Relaxed crystal structures

BaTaO2N (Pmc21), relaxed in r2SCAN:
{"group": "Pmc2_1", "cell": {"a": 4.041, "b": 5.92, "c": 5.906}, "sites": [["Ba", "2a", 0, 0.7314, 0.01], ["Ta", "2b", 0.5, 0.225, 0.0216], ["N", "2b", 0.5, -0.0017, 0.2439], ["O", "2b", 0.5, 0.49, 0.2291], ["O", "2a", 0, 0.2546, 0.9895]]}

Ba4P2O (I4/mmm), relaxed in r2SCAN:
{"group": "I4/mmm", "cell": {"a": 5.125, "c": 16.959}, "sites": [["Ba", "4c", 0, 0.5, 0], ["Ba", "4e", 0, 0, 0.1771], ["P", "4e", 0, 0, 0.3646], ["O", "2a", 0, 0, 0]]}
